Relaxed structures: amorphous Al70Si22Y8 oxide

A learned potential made each cell by melting and quenching, and set its density. DFT then relaxed only the atoms.

A cell of the glass (Al22O50Si7Y2), relaxed in r2SCAN:
81
Lattice="9.9566 0 0 0 9.9566 0 0 0 9.9566" pbc="T T T"
O 9.767 2.767 0.184
O 5.557 5.637 0.342
Al 5.536 1.639 0.704
O 5.055 0.012 0.898
O 2.64 4.685 0.88
O 7.89 6.975 0.945
Si 1.176 5.411 1.033
O 8.441 9.281 1.098
O 7.266 1.732 1.239
Al 4.396 4.67 1.183
Al 3.652 9.021 1.176
Y 1.848 2.46 1.259
O 4.599 2.951 1.35
Al 8.673 3.525 1.462
O 1.319 6.835 1.748
O 0.293 4.379 1.946
Si 8.179 0.651 2.015
O 2.401 0.019 2.18
O 4.149 7.705 2.206
Al 7.844 7.992 2.426
O 9.513 1.483 2.55
O 7.625 3.871 2.784
O 4.566 5.256 2.977
O 6.612 7.007 3.217
Si 4.993 6.894 3.291
O 7.533 9.743 3.312
O 2.455 3.268 3.431
Al 0.87 7.052 3.395
O 9.201 7.699 3.503
Si 2.397 9.744 3.799
Al 3.972 3.948 4.039
Al 7.026 3.239 4.235
Al 9.765 1.637 4.324
O 1.851 8.244 4.316
O 3.783 0.271 4.419
O 0.621 5.657 4.402
O 5.268 2.83 4.504
O 1.106 0.478 4.621
Al 1.502 4.208 4.618
O 8.037 1.821 4.772
O 4.617 7.226 4.81
Y 8.374 6.465 5.141
O 0.295 3.071 5.236
Al 7.496 9.944 5.194
Al 4.637 1.378 5.432
O 7.57 4.367 5.494
O 3.075 4.581 5.493
O 7.058 8.24 5.722
Al 0.816 8.861 5.869
O 6.154 0.75 6.129
O 9.143 0.085 6.245
Al 8.877 3.526 6.289
Al 5.446 7.729 6.262
O 9.902 7.392 6.378
O 3.686 1.757 6.803
Al 3.45 5.237 7.137
O 2.019 8.952 7.173
O 9.526 4.815 7.346
O 4.595 6.562 7.298
O 4.842 8.927 7.508
O 8.647 2.383 7.626
O 2.206 6.371 7.721
Si 8.935 0.768 7.781
Al 5.921 0.299 7.859
Al 0.432 6.439 7.897
Al 3.367 7.864 7.919
O 3.874 3.95 8.21
Si 3.814 2.348 8.294
O 7.634 9.862 8.423
O 7.374 6.902 8.599
O 0.262 0.559 8.675
O 5.351 1.722 8.799
Al 1.31 9.161 8.805
Al 9.37 3.979 8.952
O 0.027 7.922 8.96
O 2.749 1.815 9.372
O 0.477 5.395 9.503
Al 8.313 8.213 9.498
O 2.83 8.573 9.569
O 7.908 4.495 9.903
Si 7.072 5.937 9.897

A cell of the glass (Al21O50Si7Y3), relaxed in r2SCAN:
81
Lattice="9.9961 0 0 0 9.9961 0 0 0 9.9961" pbc="T T T"
O 4.299 9.446 0.041
O 6.018 4.356 0.21
O 9.653 3.287 0.275
Al 5.71 8.431 0.538
Y 1.906 3.354 0.639
O 3.206 5.455 0.634
O 1.808 0.847 0.816
O 4.035 2.409 0.899
Al 3.548 0.709 1.136
Al 9.051 4.734 1.104
O 8.905 0.284 1.186
Al 5.401 3.356 1.5
O 0.508 5.675 1.507
Al 0.665 0.011 1.855
O 5.124 7.318 1.901
O 6.543 9.256 1.969
Al 3.963 6.035 2.094
O 0.821 8.296 2.117
O 6.671 2.296 2.16
Al 7.451 0.704 2.309
Si 1.031 6.776 2.548
O 8.22 4.397 2.567
O 3.791 0.335 2.803
O 1.71 3.279 2.847
O 4.872 4.613 2.782
O 2.57 6.527 3.139
O 0.564 0.907 3.323
Al 6.206 8.041 3.273
Al 7.835 3.024 3.599
O 6.785 6.422 3.812
O 7.934 1.197 3.942
Si 0.964 2.338 3.893
O 0.113 6.424 3.917
O 8.008 8.511 4.104
Al 5.731 5.099 4.285
Si 4.036 9.858 4.302
O 9.606 3.218 4.407
Al 8.381 6.849 4.418
O 4.986 8.571 4.384
O 6.803 3.817 4.926
Al 0.045 4.867 4.897
O 2.634 9.3 4.995
O 4.601 1.121 5.202
Al 8.347 9.906 5.187
O 1.714 2.016 5.374
O 4.718 5.775 5.555
Y 2.781 7.047 5.576
O 8.68 5.699 5.739
O 9.893 9.919 5.943
Al 1.531 0.294 5.971
O 1.41 4.749 5.974
O 7.235 9.725 6.468
Si 4.798 1.775 6.671
Al 2.049 3.248 6.729
Al 7.171 3.847 6.701
O 3.745 2.924 6.926
O 0.991 7.345 6.953
O 6.334 2.309 7.087
O 4.284 7.914 7.145
Al 4.994 6.3 7.272
O 8.711 3.73 7.511
O 2.204 9.816 7.62
O 6.477 5.265 7.691
O 4.905 0.557 7.786
Al 6.791 0.574 7.843
Y 9.623 5.831 7.803
O 3.613 5.569 8.026
O 1.211 2.626 8.132
Al 1.156 8.525 8.231
Al 3.798 9.185 8.279
Al 9.541 2.656 8.623
O 8.495 1.196 8.663
O 1.27 5.235 9.015
O 9.67 8.776 9.12
Si 2.644 6.066 9.203
O 2.427 7.7 9.212
Si 6.637 5.555 9.384
O 5.896 6.999 9.379
O 6.997 9.466 9.397
Si 8.582 9.843 9.612
O 8.237 5.677 9.735

A cell of the glass (Al22O50Si7Y2), relaxed in r2SCAN:
81
Lattice="9.9566 0 0 0 9.9566 0 0 0 9.9566" pbc="T T T"
O 9.158 4.552 0.048
O 4.66 6.474 0.092
O 5.298 9.169 0.064
Al 4.968 4.775 0.39
Al 0.823 4.794 0.492
Al 1.573 1.673 0.739
O 7.475 0.345 0.925
O 0.089 0.753 0.902
Al 3.056 6.673 0.944
O 6.505 4.356 0.986
O 2.678 0.395 1.293
O 1.476 3.319 1.399
O 1.376 6.162 1.409
Si 6.032 9.883 1.424
O 3.676 4.922 1.543
O 5.198 1.155 2.036
O 9 8.111 2.021
O 3.523 7.872 2.249
Al 9.659 9.669 2.41
Si 6.891 4.83 2.479
Al 2.646 4.036 2.562
O 6.187 8.687 2.564
Si 2.724 9.323 2.592
O 8.367 5.552 2.66
O 6.063 6.281 2.713
Al 7.584 7.365 2.665
O 1.24 8.859 2.987
Al 4.959 7.541 3.294
O 6.328 3.674 3.43
Y 0.362 6.61 3.474
Al 4.445 1.517 3.617
O 9.175 0.695 3.704
O 3.155 2.81 3.76
O 2.031 5.082 3.795
O 3.559 9.955 3.796
O 8.044 7.578 4.371
O 0.328 3.209 4.778
O 4.585 7.265 4.91
Al 9.35 1.715 5.037
Al 1.985 3.76 4.967
O 5.457 1.656 5.06
Al 6.475 3.361 5.121
O 7.485 5.031 5.452
O 0.307 5.701 5.631
O 8.002 2.65 5.656
Al 9.068 4.285 5.687
Si 8.043 8.217 5.813
O 9.606 8.674 6.092
O 7.021 9.418 6.115
Al 5.609 0.451 6.376
O 5.431 4.098 6.407
O 0.2 1.23 6.546
Al 4.174 7.536 6.524
O 2.31 3.98 6.685
Al 6.596 5.608 6.846
O 7.877 7.086 7.031
O 4.33 9.252 6.991
O 2.538 6.916 7.12
Al 1.061 5.385 7.233
Si 0.117 9.768 7.178
O 9.524 4.251 7.47
O 5.418 6.806 7.583
O 5.398 1.492 7.836
O 1.573 9.319 7.815
Al 5.677 3.214 7.889
O 7.055 4.371 8.255
Si 1.776 7.754 8.291
Al 2.737 3.545 8.357
O 0.343 6.973 8.37
O 9.036 9.46 8.486
Al 8.639 7.622 8.569
Si 8.556 3.823 8.728
Y 3.678 0.226 8.906
O 8.418 2.242 8.902
O 1.772 4.877 8.948
O 4.404 3.772 8.983
O 2.295 1.986 9.088
Al 5.758 7.531 9.256
O 2.626 7.95 9.621
O 7.4 7.354 9.687
Al 8.654 0.783 9.754

A cell of the glass (Al21O48Si6Y3), relaxed in r2SCAN:
78
Lattice="9.8497 0 0 0 9.8497 0 0 0 9.8497" pbc="T T T"
Al 7.639 2.236 0.079
O 3.95 3.969 0.133
Y 3.362 6.471 0.119
Si 2.431 3.469 0.215
Al 6.374 7.762 0.314
O 1.604 4.934 0.381
O 9.215 2.987 0.462
O 5.778 6.023 0.479
O 4.78 8.369 0.742
Al 0.957 8.935 0.806
Si 3.902 9.745 0.874
O 1.971 2.441 1.357
O 7.792 8.003 1.379
O 7.392 1.247 1.534
Al 8.955 6.618 1.475
O 9.832 0.357 1.71
O 2.526 9.301 1.744
Al 0.286 2.144 1.776
O 4.483 0.848 2.024
O 0.486 7.654 2.011
O 5.824 3.866 2.233
Al 5.436 5.507 2.276
Al 8.129 9.58 2.28
O 3.706 6.048 2.444
O 8.652 5.324 2.548
O 9.642 2.931 3.219
Al 3.346 0.266 3.349
Y 6.18 2.108 3.311
O 6.1 6.792 3.253
O 6.622 9.45 3.353
Al 0.752 8.464 3.634
Si 8.858 4.254 3.76
Si 5.813 8.19 3.94
O 4.169 8.499 3.891
Al 3.445 6.83 4.006
O 8.957 8.997 3.992
O 1.716 0.063 4.241
O 4.158 1.512 4.34
O 7.526 3.707 4.521
O 1.717 7.128 4.501
O 9.711 4.989 4.939
O 7.146 1.204 5.338
Al 7.733 9.422 5.289
O 4.334 6.214 5.454
O 6.338 8.183 5.509
Al 0.996 5.985 5.695
Al 1.283 0.832 5.846
Si 4.055 1.934 5.898
O 4.782 3.36 6.114
O 2.447 2.158 6.152
O 0.047 2.019 6.336
O 2.123 4.792 6.411
Al 3.91 4.836 6.48
Y 7.738 2.795 6.575
O 4.567 0.752 6.812
Al 5.57 7.005 6.82
O 8.7 9.196 6.777
Al 1.159 3.296 6.982
O 1.889 9.434 7.025
O 0.272 6.871 7.09
O 7.077 6.136 7.241
O 9.454 4.315 7.693
Al 3.647 9.488 7.747
Al 8.675 5.975 7.811
O 4.372 7.92 7.752
Al 0.883 8.312 7.942
O 4.608 5.399 7.98
Si 8.214 9.496 8.3
O 7.891 1.206 8.499
O 1.66 3.078 8.667
O 7.008 8.531 8.74
O 6.756 3.423 8.968
O 9.612 9.084 9.117
O 3.502 0.447 9.296
Al 5.485 4.522 9.273
O 1.856 7.925 9.385
Al 0.08 4.353 9.455
O 9.001 5.948 9.623

A cell of the glass (Al22O50Si7Y2), relaxed in r2SCAN:
81
Lattice="9.9566 0 0 0 9.9566 0 0 0 9.9566" pbc="T T T"
Al 6.415 2.571 0.092
Al 9.086 6.535 0.119
O 5.073 6.672 0.184
O 5.833 4.136 0.413
Si 6.256 5.682 0.531
O 1.998 1.05 0.607
O 7.999 8.128 0.631
O 2.29 6.487 0.705
O 9.297 0.361 0.909
Si 3.168 9.85 1.091
O 0.048 3.176 1.233
O 6.618 1.485 1.448
Al 0.485 1.49 1.562
O 9.817 6.024 1.693
O 4.177 0.843 1.926
O 6.974 6.056 1.96
Al 1.237 7.297 1.967
O 2.722 8.672 2.11
Si 5.553 1.318 2.638
Y 8.031 9.025 2.582
Al 9.751 4.482 2.663
O 0.231 8.597 2.74
O 8.036 4.004 3.035
O 0.524 1.346 3.31
O 2.073 6.679 3.422
O 5.375 2.637 3.537
Si 7.54 5.666 3.495
O 6.19 0.173 3.634
O 1.295 4.081 3.6
Al 3.138 8.013 3.852
O 7.556 7.391 4.022
O 9.128 5.607 4.246
O 4.875 7.797 4.157
Al 0.626 9.673 4.186
Al 1.216 2.513 4.548
O 6.33 5.229 4.516
Al 2.136 5.386 4.559
O 2.305 9.345 4.585
Al 4.245 3.114 4.802
O 3.78 4.795 4.8
O 2.857 2.155 4.928
O 9.067 9.186 4.923
Al 5.501 9.209 5.038
Y 7.25 3.221 5.147
Al 4.937 6.176 5.314
Si 8.059 8.072 5.487
O 0.091 3.417 5.712
O 3.286 7.01 5.669
O 0.873 0.973 5.812
Al 9.455 5.267 5.963
O 4.405 0.115 6.109
O 1.18 5.928 6.139
O 6.798 8.841 6.094
Al 2.519 0.196 6.222
O 5.306 2.769 6.182
O 8.106 1.714 6.579
O 8.538 6.933 6.57
Al 9.818 2.009 6.764
O 8.046 4.535 6.801
Si 2.197 7.132 6.847
O 5.648 6.241 6.901
O 1.857 8.664 7.077
Al 4.709 1.483 7.228
Al 7.212 5.94 7.468
O 3.01 1.374 7.711
Al 7.569 1.239 8.146
O 2.714 6.46 8.259
O 0.451 2.299 8.421
O 8.454 9.764 8.466
O 5.855 1.506 8.601
Al 2.143 2.125 9.009
O 7.98 2.649 9.248
O 0.077 5.136 9.171
O 7.494 5.914 9.308
O 2.524 3.725 9.428
Al 1.869 5.296 9.418
Al 9.518 3.45 9.489
O 0.215 7.934 9.61
Al 3.558 7.329 9.708
O 3.637 9.079 9.727
Si 9.056 9.109 9.782

A cell of the glass (Al21O50Si7Y3), relaxed in r2SCAN:
81
Lattice="9.9961 0 0 0 9.9961 0 0 0 9.9961" pbc="T T T"
O 6.741 8.722 0.251
Al 8.476 9.175 0.347
O 0.135 5.284 0.522
O 4.543 7.878 0.907
Al 2.92 7.086 1.001
O 1.372 3.111 1.134
O 2.988 5.353 1.131
O 6.975 4.988 1.287
Si 7.712 2.168 1.438
Al 2.171 1.514 1.488
O 8.319 0.683 1.551
O 6.143 2.112 1.643
Al 0.108 4.161 1.946
Al 6.007 8.256 1.86
O 8.862 8.417 1.967
O 3.57 2.537 2.14
O 3.353 0.16 2.199
O 8.661 3.179 2.267
O 1.756 7.681 2.263
O 0.878 0.609 2.394
Al 2.887 4.142 2.391
Al 4.823 1.234 2.492
Si 7.417 5.496 2.746
O 9.011 5.833 2.854
O 6.318 6.823 2.889
Al 9.99 7.34 2.867
O 5.885 9.639 2.9
Al 9.244 9.976 2.947
Al 2.01 9.348 3.039
O 1.294 4.219 3.339
O 4.142 4.59 3.696
O 0.192 8.756 3.939
O 6.802 4.845 4.141
Al 5.279 5.863 4.133
O 5.344 1.692 4.253
O 8.18 0.56 4.405
Al 6.399 0.248 4.483
Al 4.41 3.118 4.729
O 2.355 9.513 4.771
O 2.83 2.457 4.957
Al 1.223 3.456 4.962
O 0.505 6.745 5.247
O 0.534 1.844 5.334
O 4.699 6.961 5.33
Al 1.052 8.399 5.542
Al 2.129 1.012 5.642
O 9.471 4.432 5.782
O 6.105 9.212 5.842
Al 9.126 0.94 5.897
O 1.927 4.595 6.109
O 5.037 3.822 6.24
Si 0.613 5.513 6.28
Si 5.753 7.72 6.33
Y 7.439 4.642 6.524
O 6.983 6.711 6.477
O 0.072 9.571 6.52
O 2.108 7.951 6.908
O 8.219 1.874 7.134
O 2.633 0.703 7.286
Si 4.503 4.042 7.771
Al 3.217 7.053 7.848
O 4.915 7.813 7.839
O 0.59 5.855 7.89
O 3.576 5.332 8.076
O 3.599 2.826 8.442
O 0.277 2.794 8.486
O 5.895 4.098 8.538
Y 1.051 9.195 8.505
Si 3.384 1.188 8.628
Si 8.947 1.944 8.612
O 8.1 5.294 8.623
O 4.704 0.364 9.001
O 9.156 0.431 9.167
Y 1.698 4.219 9.231
Al 9.442 6.228 9.197
O 2.498 7.605 9.379
O 9.412 7.942 9.413
Al 5.169 8.735 9.391
Al 7.133 4.364 9.696
O 2.259 0.913 9.769
O 7.91 2.677 9.788
